Relaxed structures: P63/mmc Zr2InN(0001) on F-43m InP(111)B

7 cells of Zr2InN(0001) on 4 of InP(111)B, with [1-540] along [10-1]; the film is strained by −4.2% and −4.2% in the plane and +2.9% along its normal. The learned potential PET-MAD placed the film on the substrate, for up to three pairs of terminations. DFT then relaxed up to 6 Å on each side of the interface, with the rest of the substrate held and the rest of the film rigid, and the same atoms of each slab alone.

The interface (42 In, 14 N, 28 P and 28 Zr atoms), relaxed in r2SCAN+rVV10:
112
Lattice="8.3241 0 0 -4.162 7.2089 0 0 0 51.2" pbc="T T F"
P -2.079 6.01 6.856
In -2.077 3.839 8.424
In -3.952 7.098 8.43
In -0.203 7.091 8.431
P 6.247 1.202 9.013
In 2.088 3.614 9.315
P 2.087 1.191 9.605
P -0.014 4.817 9.604
P 4.189 4.822 9.605
In 6.242 1.203 11.794
In 2.081 1.203 12.13
In 0.002 4.806 12.13
In 4.161 4.806 12.131
P 0 2.403 12.89
P 4.162 2.403 12.89
P -2.081 6.007 12.89
P 2.081 6.007 12.89
In 0 2.403 15.439
In 4.162 2.403 15.439
In -2.081 6.007 15.439
In 2.081 6.007 15.439
P 0 0 16.288
P 4.162 0 16.288
P -2.081 3.604 16.288
P 2.081 3.604 16.288
In 0 0 18.837
In 4.162 0 18.837
In -2.081 3.604 18.837
In 2.081 3.604 18.837
P 2.081 1.202 19.687
P 6.243 1.202 19.687
P 0 4.806 19.687
P 4.162 4.806 19.687
In 2.081 1.202 22.235
In 6.243 1.202 22.235
In 0 4.806 22.235
In 4.162 4.806 22.235
P 0 2.403 23.085
P 4.162 2.403 23.085
P -2.081 6.007 23.085
P 2.081 6.007 23.085
In -0.032 2.37 25.613
In 2.124 5.949 25.608
In -2.029 6.028 25.612
In 4.185 2.382 25.724
P 2.035 3.552 26.46
P -2.046 3.655 26.479
P 0.086 7.143 26.487
P -4.135 7.173 26.504
In 1.476 3.634 28.942
In -1.659 4.109 28.955
In 0.315 6.575 28.965
In 4.206 7.121 29.043
P 2.518 1.104 29.56
P 6.178 1.536 29.567
P 3.938 4.391 29.589
Zr 0.082 4.778 31.484
Zr 4.81 0.675 31.6
Zr -0.495 1.686 31.571
Zr 2.499 2.746 31.607
Zr 5.455 3.699 31.606
Zr 3.072 5.812 31.596
Zr -2.285 6.833 31.567
N 6.639 0.336 32.875
N 1.306 1.314 32.862
N 4.256 2.369 32.944
N -1.067 3.39 32.887
N 1.867 4.452 32.895
N 4.836 5.444 32.876
N -0.516 6.461 32.905
Zr 3.063 0.977 34.186
Zr 6.061 2.016 34.195
Zr 0.702 3.05 34.175
Zr 3.658 4.092 34.198
Zr -1.692 5.09 34.178
Zr 1.287 6.141 34.171
Zr -4.063 7.168 34.202
In 4.85 0.643 36.72
In -0.501 1.673 36.72
In 2.472 2.703 36.72
In 5.445 3.732 36.72
In 0.094 4.762 36.72
In 3.067 5.792 36.72
In -2.285 6.822 36.72
Zr 3.063 0.99 39.242
Zr 6.036 2.02 39.242
Zr 0.685 3.05 39.242
Zr 3.658 4.079 39.242
Zr -1.693 5.109 39.242
Zr 1.28 6.139 39.242
Zr -4.071 7.169 39.242
N 6.632 0.302 40.554
N 1.28 1.332 40.554
N 4.253 2.361 40.554
N -1.098 3.391 40.554
N 1.875 4.421 40.554
N 4.848 5.451 40.554
N -0.503 6.481 40.554
Zr 4.847 0.646 41.837
Zr -0.505 1.676 41.837
Zr 2.468 2.705 41.837
Zr 5.441 3.735 41.837
Zr 0.09 4.765 41.837
Zr 3.063 5.795 41.837
Zr -2.288 6.825 41.837
In 3.066 0.972 44.398
In 6.039 2.002 44.398
In 0.688 3.032 44.398
In 3.661 4.062 44.398
In -1.691 5.092 44.398
In 1.282 6.122 44.398
In -4.069 7.151 44.398

The strained slab of P63/mmc Zr2InN(0001) alone (14 In, 14 N and 28 Zr atoms), relaxed in r2SCAN+rVV10:
56
Lattice="8.3241 0 0 -4.162 7.2089 0 0 0 25.92" pbc="T T F"
Zr 4.895 0.617 6.552
Zr -0.457 1.647 6.552
Zr 2.516 2.677 6.552
Zr 5.489 3.707 6.552
Zr 0.138 4.737 6.552
Zr 3.111 5.767 6.552
Zr -2.24 6.796 6.552
N 6.692 0.268 7.847
N 1.34 1.298 7.847
N 4.313 2.327 7.847
N -1.038 3.357 7.847
N 1.935 4.387 7.847
N 4.908 5.417 7.847
N -0.443 6.447 7.847
Zr 3.131 0.955 9.131
Zr 6.104 1.985 9.131
Zr 0.753 3.014 9.131
Zr 3.726 4.044 9.131
Zr -1.625 5.074 9.131
Zr 1.348 6.104 9.131
Zr -4.003 7.134 9.131
In 4.909 0.605 11.666
In -0.442 1.635 11.666
In 2.531 2.665 11.666
In 5.504 3.695 11.666
In 0.153 4.725 11.666
In 3.125 5.754 11.666
In -2.226 6.784 11.666
Zr 3.123 0.952 14.187
Zr 6.095 1.982 14.187
Zr 0.744 3.012 14.187
Zr 3.717 4.042 14.187
Zr -1.634 5.071 14.187
Zr 1.339 6.101 14.187
Zr -4.012 7.131 14.187
N 6.691 0.264 15.499
N 1.339 1.294 15.499
N 4.312 2.324 15.499
N -1.039 3.354 15.499
N 1.934 4.383 15.499
N 4.907 5.413 15.499
N -0.444 6.443 15.499
Zr 4.906 0.608 16.783
Zr -0.446 1.638 16.783
Zr 2.527 2.668 16.783
Zr 5.5 3.698 16.783
Zr 0.149 4.728 16.783
Zr 3.122 5.757 16.783
Zr -2.229 6.787 16.783
In 3.125 0.935 19.343
In 6.098 1.964 19.343
In 0.747 2.994 19.343
In 3.72 4.024 19.343
In -1.632 5.054 19.343
In 1.341 6.084 19.343
In -4.01 7.114 19.343
